Relaxed crystal structures

BiO(HCO3) (C2/m), relaxed in r2SCAN+rVV10:
{"group": "C2/m", "cell": {"a": 5.351, "b": 5.46, "c": 10.536, "beta": 95.39}, "sites": [["Bi", "4i", 0.2731, 0, 0.1205], ["O", "4g", 0, 0.2494, 0], ["O", "4i", 0.7608, 0, 0.2105], ["C", "4i", 0.8539, 0, 0.3284], ["O", "4i", 0.0869, 0, 0.3567], ["O", "4i", 0.6927, 0, 0.4144], ["H", "4i", 0.783, 0, 0.5032]]}

BiO(HCO3) (P21/c), relaxed in r2SCAN+rVV10:
{"group": "P2_1/c", "cell": {"a": 10.374, "b": 5.456, "c": 5.361, "beta": 94.61}, "sites": [["Bi", "4e", 0.1223, 0.0056, 0.27], ["H", "4e", 0.4939, 0.599, 0.688], ["C", "4e", 0.3295, 0.011, 0.8453], ["O", "4e", 0.0017, 0.7495, 0.5003], ["O", "4e", 0.2109, 0.0449, 0.759], ["O", "4e", 0.3557, 0.6104, 0.5414], ["O", "4e", 0.4179, 0.1122, 0.7182]]}

LiBiO2(OH)2 (C2/c), relaxed in r2SCAN+rVV10:
{"group": "C2/c", "cell": {"a": 9.973, "b": 6.344, "c": 5.52, "beta": 106.27}, "sites": [["Bi", "4e", 0, 0.1311, 0.25], ["Li", "4e", 0, 0.6174, 0.25], ["O", "8f", 0.1132, 0.1169, 0.6332], ["O", "8f", 0.1114, 0.6234, 0.6434], ["H", "8f", 0.213, 0.6305, 0.7277]]}

LiBiO2(OH)2 (C2/m), relaxed in r2SCAN+rVV10:
{"group": "C2/m", "cell": {"a": 9.428, "b": 3.204, "c": 5.448, "beta": 91.98}, "sites": [["Bi", "2a", 0, 0, 0], ["Li", "2d", 0, 0.5, 0.5], ["O", "4i", 0.6165, 0, 0.1626], ["O", "4i", 0.1111, 0, 0.6715], ["H", "4i", 0.2134, 0, 0.7178]]}

BiInO2(OH)2 (Cm), relaxed in r2SCAN+rVV10:
{"group": "Cm", "cell": {"a": 9.691, "b": 3.459, "c": 6.101, "beta": 101.24}, "sites": [["Bi", "2a", 0, 0, 0], ["In", "2a", 0.4979, 0, 0.4961], ["O", "2a", 0.3959, 0, 0.7791], ["O", "2a", 0.8963, 0, 0.3096], ["O", "2a", 0.6267, 0, 0.2418], ["O", "2a", 0.1186, 0, 0.6754], ["H", "2a", 0.7343, 0, 0.2764], ["H", "2a", 0.224, 0, 0.7055]]}

LiBiO2(OH)2 (Pm), relaxed in r2SCAN+rVV10:
{"group": "Pm", "cell": {"a": 5.187, "b": 3.337, "c": 5.337, "beta": 116.26}, "sites": [["Bi", "1a", 0, 0, 0], ["Li", "1b", 1.005, 0.5, 0.5072], ["O", "1b", 0.2532, 0.5, 0.9418], ["O", "1a", 0.2488, 0, 0.4238], ["O", "1b", 0.79, 0.5, 0.0788], ["O", "1a", 0.7945, 0, 0.5865], ["H", "1b", 0.4698, 0.5, 1.0084], ["H", "1a", 0.4649, 0, 0.4786]]}

BiCu2SbS4 (Pmn21), relaxed in r2SCAN+rVV10:
{"group": "Pmn2_1", "cell": {"a": 3.828, "b": 6.103, "c": 14.382}, "sites": [["Bi", "2a", 0, 0.9753, 0.062], ["Sb", "2a", 0, 0.4798, 0.4373], ["Cu", "2a", 0, 0.5019, 0.6748], ["Cu", "2a", 0, 0.9989, 0.8295], ["S", "2a", 0, 0.3863, 0.0982], ["S", "2a", 0, 0.872, 0.401], ["S", "2a", 0, 0.1295, 0.6815], ["S", "2a", 0, 0.6269, 0.8239]]}

BiCu2SbS4 (P21/c), relaxed in r2SCAN+rVV10:
{"group": "P2_1/c", "cell": {"a": 7.668, "b": 14.401, "c": 6.106, "beta": 89.9}, "sites": [["Bi", "4e", 0.1309, 0.0557, 0.2348], ["Sb", "4e", 0.6252, 0.0695, 0.2211], ["Cu", "4e", 0.3793, 0.1706, 0.7518], ["Cu", "4e", 0.8705, 0.175, 0.7464], ["S", "4e", 0.1235, 0.1004, 0.6387], ["S", "4e", 0.6268, 0.0986, 0.6187], ["S", "4e", 0.3821, 0.1803, 0.1238], ["S", "4e", 0.8719, 0.1771, 0.1186]]}

BiCu2SbS4 (Cm), relaxed in r2SCAN+rVV10:
{"group": "Cm", "cell": {"a": 14.76, "b": 3.856, "c": 6.055, "beta": 100.64}, "sites": [["Bi", "2a", 0.0605, 0, 0.257], ["Sb", "2a", 0.4305, 0, 0.7453], ["Cu", "2a", 0.6628, 0, 0.8357], ["Cu", "2a", 0.8329, 0, 0.1736], ["S", "2a", 0.0912, 0, 0.689], ["S", "2a", 0.3998, 0, 0.3325], ["S", "2a", 0.6791, 0, 0.2206], ["S", "2a", 0.8183, 0, 0.7903]]}

LiBiO2(OH)2 (P21/c), relaxed in r2SCAN+rVV10:
{"group": "P2_1/c", "cell": {"a": 6.266, "b": 4.573, "c": 5.986, "beta": 119.92}, "sites": [["Bi", "2a", 0, 0, 0], ["Li", "2b", 0.5, 0, 0], ["O", "4e", 0.1746, 0.2271, 0.3547], ["O", "4e", 0.6716, 0.2556, 0.3451], ["H", "4e", 0.7132, 0.0722, 0.4473]]}

LiBiO2(OH)2 (P21/c), relaxed in r2SCAN+rVV10:
{"group": "P2_1/n", "cell": {"a": 6.301, "b": 4.711, "c": 10.45, "beta": 90.69}, "sites": [["Bi", "4e", 0.1254, 0.9621, 0.1338], ["Li", "4e", 0.6235, 0.9674, 0.132], ["O", "4e", 0.1163, 0.7812, 0.9471], ["O", "4e", 0.6246, 0.8003, 0.9455], ["O", "4e", 0.1226, 0.3016, 0.8022], ["O", "4e", 0.6276, 0.3126, 0.8073], ["H", "4e", 0.6262, 0.6052, 0.912], ["H", "4e", 0.129, 0.4609, 0.8643]]}
